Relaxed structures: amorphous SiO2/HfO2 with an oxide layer of 50% Mg and 50% Ta

Each slab has the added oxide between SiO2 below and HfO2 above. Learned potentials melted, quenched and relaxed it. DFT then relaxed only its middle, for up to 12 steps.

A slab (Hf24Mg4O110Si24Ta4), relaxed in r2SCAN:
166
Lattice="10.5 0 0 0 10.5 0 0 0 29" pbc="T T F"
O 6.88 1.986 5.34
O 9.453 3.037 5.33
O 0.9 5.006 5.434
O 8.8 5.603 5.555
O 7.811 8.13 5.575
O 8.746 0.333 5.713
O 3.539 5.602 5.732
O 6.226 5.941 5.834
Si 8.409 1.913 5.916
O 1.839 7.519 5.944
O 4.389 0.881 5.993
O 4.967 3.49 6.039
Si 9.922 4.499 5.95
Si 2.026 5.938 6.197
Si 7.684 6.596 6.177
O 2.057 10.131 6.245
Si 5.539 1.998 6.263
O 10.185 8.838 6.263
Si 8.664 9.329 6.324
Si 4.941 5.082 6.35
Si 1.22 8.806 6.687
Si 3.386 0.126 7.034
O 8.416 2.32 7.487
O 10.035 4.465 7.579
O 3.985 9.291 7.72
O 5.978 1.661 7.809
O 1.813 5.718 7.798
O 7.998 6.759 7.791
O 8.048 9.364 7.844
O 4.933 5.23 7.954
O 3.024 1.074 8.278
O 1.264 8.725 8.309
O 1.68 3.224 8.376
Si 0.859 4.606 8.493
O 5.887 7.891 8.502
Si 7.259 2.281 8.603
Si 7.469 8.053 8.643
Si 4.512 8.521 9.021
O 6.806 3.779 9.054
Si 2.769 2.415 9.201
Si 5.305 4.315 9.207
O 4.227 3.119 9.361
O 10.316 10.449 9.706
O 3.643 7.398 9.802
Si 0.941 9.376 9.768
O 7.639 1.515 9.953
O 0.366 4.619 10.044
O 7.934 7.993 10.184
O 4.923 9.607 10.19
O 2.333 10.029 10.405
O 5.221 5.313 10.476
O 2.051 2.593 10.703
O 2.618 5.181 10.777
Si 3.867 6.137 10.806
O 0.631 8.171 10.849
Mg 9.288 0.884 10.943
Si 1.473 4.086 11.147
Si 3.71 10.143 11.152
Mg 6.497 0.956 11.381
O 4.304 1.139 11.428
Si 7.933 8.508 11.71
O 7.826 10.082 11.833
O 4.133 6.554 12.356
Si 0.332 8.037 12.423
O 10.104 1.613 12.466
O 6.672 7.763 12.518
O 9.164 7.762 12.541
O 3.819 9.286 12.522
O 0.86 4.311 12.627
Si 4.414 2.132 12.764
O 6.03 2.216 12.836
O 3.606 3.518 12.825
O 1.087 6.772 13.046
Ta 4.987 8.044 13.332
O 0.787 9.286 13.319
O 6.779 4.745 13.579
Mg 4.801 5.008 13.582
Mg 8.051 6.182 13.78
Si 0.827 5.395 13.863
O 3.775 1.283 13.993
Si 10.086 1.857 14.024
O 8.611 2.528 14.378
O 0.932 2.614 14.617
O 9.873 5.585 14.633
Ta 6.837 3.134 14.719
O 5.559 9.17 14.732
O 4.834 6.761 14.751
O 2.082 5.185 14.922
O 10.19 0.501 14.977
Hf 2.867 3.024 15.005
O 4.804 3.738 15.073
Ta 0.927 9.589 15.241
O 2.78 9.464 15.381
O 6.129 1.476 15.497
O 7.587 7.143 15.585
Hf 4.594 0.276 15.671
O 0.082 8.03 15.696
O 7.47 4.173 16.166
O 3.083 1.374 16.379
Hf 5.692 7.644 16.383
Hf 9.323 6.656 16.455
O 2.385 3.6 16.937
Hf 2.502 5.555 17.098
O 5.447 9.578 17.291
O 3.905 7.059 17.398
O 0.693 10.329 17.394
O 0.783 6.232 17.631
Hf 1.579 1.717 17.665
O 10.448 2.915 17.657
O 5.375 3.235 17.797
O 6.234 6.36 17.862
Hf 6.955 4.394 18.034
O 9.288 8.013 18.055
O 8.808 5.514 18.171
Hf 9.963 9.799 18.946
O 8.05 10.282 18.884
O 3.295 5.049 18.964
O 8.002 3.041 19.116
Hf 6.159 10.103 19.129
O 2.728 1.897 19.184
Hf 4.744 6.48 19.285
Hf 10.135 6.554 19.309
Hf 4.286 3.063 19.37
Ta 9.796 3.051 19.369
O 0.103 1.292 19.693
O 5.547 1.349 19.819
O 5.662 8.276 19.835
O 0.275 4.67 19.877
O 5.753 4.804 19.87
O 0.499 8.314 19.876
O 4.424 3.037 21.495
O 9.673 3.032 21.486
O 4.424 6.537 21.493
O 9.672 6.536 21.486
O 4.425 10.04 21.494
O 9.674 10.037 21.49
O 1.704 3.039 21.682
O 6.953 3.04 21.688
O 1.703 6.537 21.686
O 6.953 6.541 21.694
O 1.705 10.036 21.685
O 6.954 10.042 21.689
Hf 0.589 1.287 21.967
Hf 5.838 1.29 21.977
Hf 0.591 4.786 21.968
Hf 5.841 4.789 21.978
Hf 0.591 8.287 21.97
Hf 5.842 8.291 21.976
Hf 3.175 3.037 23.077
Hf 8.429 3.037 23.075
Hf 3.177 6.536 23.078
Hf 8.431 6.537 23.078
Hf 3.177 10.037 23.077
Hf 8.428 10.039 23.077
O 9.726 1.288 23.447
O 9.727 4.785 23.443
O 4.475 8.287 23.45
O 9.727 8.282 23.446
O 2.032 1.29 23.493
O 4.474 1.287 23.454
O 7.283 1.29 23.502
O 2.032 4.787 23.499
O 4.475 4.788 23.453
O 7.285 4.788 23.504
O 2.033 8.288 23.5
O 7.285 8.293 23.504

A slab (Hf24Mg4O110Si24Ta4), relaxed in r2SCAN:
166
Lattice="10.5 0 0 0 10.5 0 0 0 29" pbc="T T F"
O 8.882 0.385 5.025
O 0.942 1.291 5.119
O 0.524 9.231 5.248
O 6.196 0.616 5.338
O 3.593 0.827 5.252
O 0.556 6.672 5.48
Si 10.387 0.167 5.605
O 7.774 2.646 5.818
O 2.601 3.229 5.761
Si 7.65 1.052 5.871
Si 2.325 1.642 5.861
O 9.667 4.363 5.976
O 2.803 8.039 5.984
Si 1.197 8.036 6.101
Si 4.857 0.524 6.236
O 7.023 5.058 6.241
O 5.389 7.23 6.167
Si 0.125 5.529 6.546
Si 8.195 3.984 6.597
O 4.294 5.002 6.572
Si 5.708 5.776 6.829
Si 4.173 8.086 6.845
O 4.696 9.592 6.937
Si 2.924 4.26 6.976
O 10.269 0.291 7.216
O 1.544 5.079 7.206
O 7.701 0.554 7.423
O 2.305 1.253 7.465
O 4.858 1.587 7.494
O 9.619 6.216 7.64
O 0.794 8.129 7.698
O 8.791 8.791 8.12
Si 8.999 10.402 8.126
O 8.339 3.732 8.194
O 3.883 7.493 8.339
Si 3.509 1.893 8.371
O 3.242 3.494 8.381
O 5.988 5.991 8.417
Si 9.894 7.629 8.376
Si 4.907 6.767 9.385
O 9.034 0.545 9.622
Si 8.439 3.781 9.801
O 3.561 1.392 9.903
O 10.144 7.266 9.921
O 7.378 2.596 10.221
O 5.405 8.062 10.169
O 6.63 10.35 10.239
O 8.287 5.347 10.276
O 9.869 3.306 10.427
Si 7.73 1.027 10.516
O 4.392 5.722 10.509
Si 8.912 6.749 10.831
O 7.872 7.951 10.766
Si 6.556 8.867 10.898
O 1.778 2.793 11.243
Si 3.224 2.076 11.349
O 4.176 3.349 11.617
Si 0.279 3.027 11.739
Si 4.186 4.935 11.916
O 7.945 0.937 12.111
O 9.559 6.609 12.336
O 10.049 9.398 12.415
O 3.397 0.933 12.488
O 6.244 8.9 12.471
O 10.445 1.714 12.59
O 2.913 5.651 12.649
O 0.055 4.245 12.807
O 7.871 4.613 12.807
O 5.332 5.025 13.069
Ta 9.356 0.314 13.226
Si 9.307 5.21 13.165
Mg 0.612 8.092 13.359
O 2.083 9.368 13.692
Si 3.253 10.473 13.806
Si 2.629 5.817 14.26
Ta 6.304 8.824 14.346
O 4.685 9.811 14.298
O 7.907 9.827 14.291
Ta 6.648 4.995 14.389
O 1.085 6.409 14.364
O 6.715 7.005 14.464
O 9.038 5.526 14.753
O 2.816 4.406 14.99
O 3.509 6.952 15.046
O 9.963 0.533 15.084
O 2.781 0.792 15.131
O 7.289 3.318 15.151
O 10.29 8.489 15.257
Mg 1.192 10.079 15.411
Mg 9.095 3.787 15.886
O 5.482 5.106 15.919
O 4.845 2.201 16.111
Ta 10.477 6.557 16.103
Hf 8.851 9.658 16.267
O 6.851 9.124 16.364
Hf 3.836 3.914 16.641
O 0.108 4.792 16.623
Hf 3.588 7.31 17.013
Hf 3.591 0.762 17.053
O 8.947 7.233 17.099
O 4.082 9.267 17.054
O 8.251 0.973 17.199
O 1.384 7.22 17.209
Hf 6.532 2.391 17.259
O 1.678 10.239 17.285
O 7.891 4.104 17.42
O 2.558 2.525 17.51
O 3.137 5.476 17.772
Mg 6.299 5.477 17.855
O 5.43 7.233 17.857
O 5.531 0.701 18.01
O 5.342 3.753 18.151
Hf 5.846 9.203 18.16
O 9.728 9.502 18.18
O 10.169 2.631 18.805
Hf 9.095 0.82 19.093
Hf 8.864 4.176 19.11
O 10.186 5.653 19.14
Hf 9.108 7.582 19.129
Hf 1.53 9.465 19.109
O 3.064 0.594 19.227
Hf 1.695 6.06 19.192
O 3.007 7.771 19.163
Hf 1.654 2.244 19.278
O 7.547 2.33 19.405
O 7.538 5.906 19.42
O 7.507 9.18 19.372
O 2.233 4.124 19.752
O 0.482 7.847 19.771
O 0.503 0.543 19.853
O 5.061 9.347 20.337
O 4.921 5.846 20.598
O 4.938 2.379 20.654
O 8.412 0.554 21.039
Hf 4.005 0.604 21.142
Hf 3.964 4.101 21.112
O 8.401 4.091 21.087
O 2.472 6.098 21.146
Hf 3.973 7.63 21.127
O 8.421 7.61 21.092
O 2.524 2.198 21.189
O 2.578 9.377 21.166
Hf 6.914 2.363 21.43
Hf 6.913 5.866 21.429
Hf 6.914 9.364 21.433
O 6.025 4.114 22.047
O 6.024 0.613 22.055
O -0.001 2.354 22.086
O 10.498 5.859 22.089
O 6.023 7.613 22.056
O 10.498 9.357 22.097
Hf 9.436 0.612 22.802
Hf 9.437 4.112 22.789
Hf 9.436 7.612 22.798
O 3.076 0.61 22.975
Hf 1.749 2.359 23.022
O 3.078 4.114 22.974
Hf 1.75 5.86 23.024
O 3.08 7.612 22.986
Hf 1.751 9.357 23.028
O 8.222 2.361 23.149
O 8.22 5.856 23.145
O 8.219 9.358 23.155
O 0.71 0.612 23.871
O 0.711 4.107 23.862
O 0.709 7.606 23.869

A slab (Hf24Mg4O110Si24Ta4), relaxed in r2SCAN:
166
Lattice="10.5 0 0 0 10.5 0 0 0 29" pbc="T T F"
O 8.595 2.858 5.462
O 0.786 3.398 5.638
O 10.207 0.818 5.726
O 5.875 2.416 5.784
O 2.65 5.409 5.801
O 3.262 2.797 5.937
O 3.583 8.041 6.01
O 1.741 9.798 6.003
Si 10.053 2.413 6.064
O 4.184 0.282 6.223
Si 2.167 3.931 6.342
Si 7.246 3.088 6.363
O 9.866 8.601 6.421
Si 4.482 1.883 6.468
Si 0.245 10.005 6.537
O 7.181 4.684 6.646
O 5.073 6.066 6.574
Si 3.532 6.531 6.614
O 7.477 7.368 6.612
Si 3.209 9.513 6.598
Si 6.567 6.095 7.149
Si 8.673 8.107 7.445
O 10.048 2.59 7.674
O 7.49 2.323 7.772
O 2.063 4.099 7.976
O 4.572 2.184 8.057
O 2.935 6.519 8.135
O 0.291 10.341 8.127
O 3.147 9.309 8.2
O 8.343 9.506 8.239
Si 8.811 2.454 8.694
O 8.938 7.068 8.714
O 6.499 6.269 8.77
Si 2.335 5.307 9.047
Si 9.527 10.202 9.136
O 9.044 1.155 9.616
O 8.567 3.706 9.645
Si 4.425 1.694 9.672
Si 3.573 9.157 9.696
O 4.226 0.122 9.804
Si 7.737 6.731 9.789
O 3.704 5.113 9.968
O 4.561 7.907 9.987
O 1.331 6.101 10.063
O 9.94 9.313 10.4
O 7.274 8.086 10.506
O 2.22 8.775 10.527
O 5.782 1.952 10.623
O 3.316 2.475 10.626
Si 4.392 6.444 10.739
O 8.461 5.825 10.913
Si 1.798 7.29 11.121
Mg 5.748 3.992 11.216
Si 8.663 4.237 11.183
O 5.741 5.896 11.28
O 7.209 10.4 11.552
O 10.091 3.782 11.735
O 3.206 6.857 11.859
Si 7.33 8.836 11.916
Si 10.161 8.938 11.947
Si 5.98 0.862 11.978
O 7.463 3.684 12.086
O 0.58 7.61 12.102
O 4.678 0.027 12.249
Si 3.227 2.863 12.269
O 1.996 3.881 12.543
O 8.76 8.603 12.643
O 4.651 3.442 12.745
O 0.361 10.187 12.681
O 6.225 8.302 12.986
Si 0.46 3.752 13.104
Mg 4.254 8.938 13.107
O 2.815 1.574 13.183
O 6.431 1.593 13.361
O 6.3 5.269 13.833
Ta 1.431 0.57 13.929
O 0.294 2.268 13.853
O 10.475 4.967 14.031
Ta 6.515 3.338 14.1
O 2.559 9.459 14.253
Ta 6.394 6.951 14.516
O 8.321 3.331 14.792
O 4.422 7.96 14.778
O 8.252 6.992 14.976
O 8.83 10.493 15.357
Si 2.983 8.361 15.468
Hf 9.287 5.045 15.642
O 0.962 0.526 15.703
O 1.925 7.161 15.658
Hf 9.433 1.739 15.815
O 5.926 3.301 15.813
Mg 9.049 8.685 15.935
O 5.882 6.557 16.168
O 10.487 3.593 16.372
O 2.848 9.076 16.964
O 10.089 5.971 17.247
O 8.003 2.053 17.274
O 7.831 4.923 17.322
O 0.108 8.73 17.434
O 7.942 8.405 17.495
O 2.54 1.675 17.564
O 2.217 5.048 17.643
Hf 1.336 6.93 17.596
O 10.433 1.472 17.706
O 5.431 8.666 17.747
O 5.504 1.64 17.754
Hf 1.346 10.435 17.815
Hf 1.342 3.252 17.916
Ta 6.46 3.354 17.891
O 5.315 4.98 17.896
Hf 6.5 6.947 18.007
Mg 6.49 10.33 18.021
O 2.795 7.07 18.994
Hf 3.974 1.606 19.126
Hf 9.011 1.65 19.141
Hf 3.767 5.149 19.143
Hf 9.132 5.22 19.055
Hf 9.225 8.64 19.091
Hf 4.018 8.731 19.123
O 8.067 10.421 19.17
O 7.87 3.425 19.34
O 2.745 10.326 19.26
O 2.793 3.36 19.428
O 10.492 3.506 19.438
O 7.995 6.804 19.424
O 0.072 6.893 19.514
O 5.303 3.286 19.584
O 5.216 6.891 19.61
O 0.089 10.293 19.551
O 5.241 10.418 19.64
O 4.126 1.638 21.23
O 9.376 1.644 21.224
O 4.122 5.142 21.227
O 9.371 5.144 21.225
O 4.124 8.642 21.23
O 9.374 8.635 21.227
O 1.401 1.637 21.426
O 6.653 1.638 21.416
O 1.399 5.138 21.43
O 6.649 5.138 21.418
O 1.401 8.632 21.428
O 6.651 8.639 21.418
Hf 0.287 3.387 21.711
Hf 5.535 3.387 21.708
Hf 0.285 6.885 21.717
Hf 5.535 6.888 21.707
Hf 0.288 10.385 21.711
Hf 5.535 10.389 21.712
Hf 2.872 1.635 22.815
Hf 8.123 1.638 22.807
Hf 2.873 5.136 22.816
Hf 8.119 5.137 22.809
Hf 2.873 8.634 22.817
Hf 8.12 8.637 22.809
O 1.724 3.386 23.242
O 4.166 3.387 23.181
O 6.972 3.388 23.235
O 9.414 3.39 23.18
O 1.726 6.885 23.248
O 4.169 6.888 23.184
O 6.973 6.888 23.233
O 9.414 6.887 23.189
O 1.724 10.384 23.24
O 4.166 10.39 23.187
O 6.974 10.388 23.235
O 9.414 10.391 23.177

A slab (Hf24Mg4O110Si24Ta4), relaxed in r2SCAN:
166
Lattice="10.5 0 0 0 10.5 0 0 0 29" pbc="T T F"
O 2.804 2.815 5.338
O 8.186 3.61 5.32
O 4.209 0.537 5.549
O 5.684 2.677 5.486
O 9.304 6.249 5.576
O 7.726 0.898 5.704
O 0.268 4.088 5.66
O 0.856 7.983 5.761
Si 4.201 2.12 5.911
Si 7.235 2.443 5.994
Si 9.264 4.665 5.993
O 8.827 8.846 6.003
O 6.186 9.282 5.982
O 3.549 8.567 6.069
Si 1.425 3.113 6.23
Si 9.853 7.605 6.312
Si 4.667 9.713 6.37
Si 7.643 9.903 6.395
O 0.707 1.694 6.624
Si 2.077 8.446 6.745
O 1.689 9.894 7.349
O 4.124 2.274 7.517
O 8.797 4.752 7.548
O 7.365 2.613 7.616
O 1.978 3.761 7.615
Si 0.971 0.713 7.907
O 10.065 7.369 7.939
O 2.145 7.383 7.977
O 4.688 10.034 7.959
O 7.71 10.076 8.006
Si 2.926 2.761 8.484
Si 7.881 3.848 8.534
O 10.11 0.345 8.67
O 6.335 4.357 8.833
O 1.993 1.491 8.914
Si 0.854 7.152 8.942
Si 8.625 0.202 9.256
O 0.86 5.629 9.534
Si 4.7 9.676 9.529
O 3.781 3.501 9.62
O 5.636 8.369 9.797
O 8.555 4.166 9.95
Si 5.157 4.308 9.925
O 8.511 1.705 9.972
O 4.776 5.864 10.05
O 0.665 8.149 10.186
O 3.256 9.283 10.244
O 5.136 0.441 10.458
O 8.481 9.756 10.542
Si 5.412 7.109 10.805
Si 8.993 2.966 10.913
Si 0.872 5.007 11.049
O 0.051 3.448 11.181
O 5.746 3.709 11.315
O 6.779 6.771 11.624
O 2.254 4.606 11.651
Si 0.491 7.787 11.767
Si 3.287 8.758 11.783
O 0.193 6.206 11.945
O 4.271 7.496 11.903
Si 4.554 0.836 11.958
O 3.24 1.667 12.039
Si 8.71 9.74 12.171
Mg 1.871 2.889 12.317
O 8.112 2.965 12.284
O 1.871 8.384 12.416
O 9.798 8.572 12.44
Si 6.48 2.972 12.527
O 5.866 1.47 12.7
O 4.129 9.861 12.741
O 7.338 9.084 12.792
O 9.184 0.561 12.894
Si 7.135 7.477 13.044
O 0.665 3.019 13.888
O 6.295 3.731 13.941
O 8.149 6.813 14.096
O 5.862 7.405 14.085
Mg 9.604 1.803 14.257
Mg 4.549 8.761 14.476
O 3.026 7.712 15.066
O 2.527 4.732 15.415
O 7.99 1.956 15.506
Ta 0.979 3.634 15.637
Ta 6.758 3.359 15.742
Ta 7.016 7.107 15.736
O 7.419 5.194 16.05
O 0.156 1.888 16.106
O 10.29 4.912 16.079
O 5.331 2.217 16.168
Ta 3.131 6.351 16.211
O 8.169 8.518 16.156
O 5.532 8.625 16.184
O 4.926 5.657 16.25
Mg 7.776 10.454 16.303
O 1.608 6.612 17.518
O 1.36 3.502 17.713
O 6.525 0.125 17.827
O 9.139 0.053 17.866
O 6.574 3.554 17.862
O 6.603 6.996 17.883
O 1.172 10.443 17.934
O 4 0.037 17.996
O 3.989 7.09 17.996
Hf 0.036 1.729 18.144
O 9.324 3.481 18.124
O 4.048 3.595 18.115
O 9.475 7.024 18.104
Hf 5.203 1.797 18.188
Hf 10.492 5.219 18.177
Hf 5.305 8.863 18.166
Hf 5.331 5.266 18.283
Hf 10.381 8.866 18.251
Hf 2.6 10.485 19.444
Hf 7.811 0.106 19.509
Hf 2.605 3.501 19.483
Hf 7.896 3.522 19.513
Hf 2.608 6.966 19.498
Hf 7.915 7.012 19.482
O 1.463 1.79 19.618
O 1.395 8.598 19.55
O 6.751 8.802 19.639
O 6.669 1.82 19.693
O 1.434 5.234 19.672
O 6.758 5.287 19.74
O 9.228 1.695 19.924
O 3.945 1.751 19.921
O 9.241 5.281 19.93
O 4.011 5.352 19.934
O 3.943 8.769 19.914
O 9.256 8.886 19.905
O 2.83 0.035 21.603
O 8.081 0.028 21.603
O 2.827 3.524 21.599
O 8.078 3.532 21.602
O 2.832 7.03 21.598
O 8.08 7.028 21.604
O 0.107 0.028 21.801
O 5.36 0.029 21.794
O 0.105 3.53 21.799
O 5.356 3.527 21.796
O 0.108 7.028 21.793
O 5.358 7.03 21.8
Hf 4.241 1.777 22.087
Hf 9.493 1.778 22.087
Hf 4.245 5.278 22.082
Hf 9.492 5.279 22.087
Hf 4.246 8.78 22.084
Hf 9.494 8.777 22.087
Hf 1.579 0.028 23.188
Hf 6.829 0.028 23.186
Hf 1.579 3.527 23.186
Hf 6.826 3.527 23.187
Hf 1.58 7.027 23.182
Hf 6.83 7.028 23.19
O 0.431 1.779 23.614
O 2.872 1.78 23.562
O 5.68 1.778 23.613
O 8.121 1.781 23.558
O 0.433 5.281 23.612
O 2.874 5.277 23.552
O 5.681 5.278 23.611
O 8.123 5.28 23.562
O 0.433 8.775 23.613
O 2.874 8.78 23.554
O 5.682 8.782 23.615
O 8.124 8.778 23.56

A slab (Hf24Mg4O110Si24Ta4), relaxed in r2SCAN:
166
Lattice="10.5 0 0 0 10.5 0 0 0 29" pbc="T T F"
O 7.322 1.73 5.361
O 6.641 9.567 5.441
O 9.236 10.458 5.47
O 7.495 7.1 5.627
O 0.609 8.67 5.586
O 7.77 4.581 5.679
O 1.306 0.767 5.829
Si 7.697 0.242 5.913
O 10.034 6.24 5.892
O 4.83 7.526 6.029
O 2.22 6.694 6.086
Si 0.179 10.134 6.124
Si 6.352 8.117 6.173
O 3.028 2.708 6.3
Si 7.357 3.101 6.267
Si 8.454 5.959 6.269
O 4.219 4.967 6.389
Si 0.727 7.261 6.387
Si 3.73 6.478 6.653
O 5.844 3.1 6.885
Si 1.938 1.7 7.002
Si 4.263 3.494 7.056
O 8.655 2.882 7.196
O 7.672 0.173 7.547
O 0.671 2.4 7.802
O 6.643 8.289 7.756
O 0.143 10.117 7.754
O 8.443 6.073 7.902
O 0.541 7.594 7.987
O 2.887 0.908 8.088
O 3.634 6.554 8.251
Si 9.725 2.888 8.383
O 3.903 3.24 8.648
Si 7.491 9.409 8.556
Si 0.024 8.908 8.835
O 10.012 4.357 9.018
O 8.915 8.832 9.115
Si 8.736 5.327 9.294
Si 3.423 1.76 9.39
O 9.195 1.926 9.533
O 7.368 4.462 9.533
Si 3.963 6.601 9.789
O 6.531 9.723 9.816
O 0.901 9.441 10.093
O 4.923 5.382 10.155
O 4.708 1.201 10.27
O 4.728 7.923 10.282
O 2.108 1.519 10.383
O 2.519 6.518 10.523
O 8.936 6.276 10.6
Si 6.241 4.638 10.669
Si 1.184 0.282 11.042
Si 5.915 8.776 10.97
Si 8.976 1.847 11.144
O 7.427 1.216 11.19
O 5.735 3.251 11.213
Si 5.894 1.678 11.32
O 10.233 0.84 11.545
O 7.219 8.03 11.591
O 9 3.212 11.942
O 6.838 5.483 11.907
Si 7.975 6.647 11.891
Si 2.174 6.025 12.012
O 2.952 4.541 12.23
O 5.179 9.467 12.224
O 2.031 10.24 12.316
O 0.7 5.88 12.466
Mg 3.38 8.914 12.842
Mg 9.918 4.543 12.938
O 5.578 1.405 12.97
O 3.16 6.925 13.009
O 8.761 6.592 13.298
O 3.24 2.287 13.477
Si 2.344 3.672 13.494
O 8.127 0.162 13.622
O 0.843 3.148 13.569
O 5.312 3.919 13.736
Mg 6.272 10.101 13.706
O 5.66 6.969 13.855
Mg 2.082 0.713 14.034
Si 4.814 2.405 14.024
Ta 4.423 5.573 13.953
O 0.254 0.771 14.701
O 2.764 4.653 14.709
O 3.058 9.572 14.79
O 0.741 8.018 14.971
Ta 9.047 0.232 15.133
O 10.092 4.809 15.115
Hf 9.652 6.751 15.179
O 6.318 9.226 15.389
O 4.803 1.943 15.528
Hf 0.205 2.872 15.579
O 4.783 5.685 15.77
Hf 6.188 7.385 15.764
O 9.024 8.964 15.811
O 8.758 1.992 15.908
O 2.01 2.214 16.079
O 7.848 6.319 16.108
Ta 2.071 8.63 16.085
O 2.704 7.034 16.67
Hf 3.657 2.066 17.305
O 10.005 7.051 17.287
O 5.163 7.27 17.541
O 10.06 0.451 17.551
O 10.348 3.433 17.551
O 4.708 3.791 17.64
Hf 3.827 5.646 17.634
O 4.514 0.392 17.692
O 1.702 9.611 17.658
O 7.729 3.807 17.77
Hf 9.167 8.942 17.882
O 7.627 10.483 18.048
Hf 8.639 1.938 18.066
Hf 8.639 5.649 18.077
O 2.161 4.789 18.472
O 7.793 7.67 18.475
O 2.003 2.065 18.836
Hf 0.867 0.319 19.095
Hf 5.866 0.368 19.121
Ta 0.849 3.724 19.175
Hf 6.136 3.738 19.179
Hf 6.042 7.26 19.308
O 7.198 2.023 19.439
O 10.012 5.142 19.538
O 7.198 5.512 19.483
O 4.678 5.635 19.547
O 10.044 2.014 19.65
O 4.749 2.104 19.634
O 10.105 9.262 19.617
O 5.153 9.049 19.703
O 0.757 0.287 21.315
O 6.006 0.287 21.304
O 0.756 3.785 21.311
O 6.004 3.79 21.305
O 0.757 7.291 21.31
O 6.005 7.287 21.303
O 3.478 0.291 21.497
O 8.731 0.288 21.505
O 3.475 3.788 21.496
O 8.73 3.789 21.504
O 3.479 7.289 21.504
O 8.728 7.291 21.499
Hf 4.595 2.04 21.784
Hf 9.847 2.039 21.796
Hf 4.592 5.538 21.786
Hf 9.842 5.542 21.79
Hf 4.595 9.04 21.784
Hf 9.847 9.039 21.795
Hf 2.013 0.288 22.896
Hf 7.259 0.287 22.89
Hf 2.008 3.787 22.894
Hf 7.256 3.788 22.891
Hf 2.008 7.288 22.895
Hf 7.256 7.288 22.889
O 0.714 2.04 23.272
O 3.158 2.039 23.313
O 5.962 2.041 23.258
O 8.403 2.038 23.317
O 0.711 5.543 23.262
O 3.153 5.534 23.315
O 5.958 5.539 23.261
O 8.401 5.541 23.314
O 0.717 9.037 23.27
O 3.159 9.042 23.314
O 5.963 9.039 23.259
O 8.405 9.036 23.317
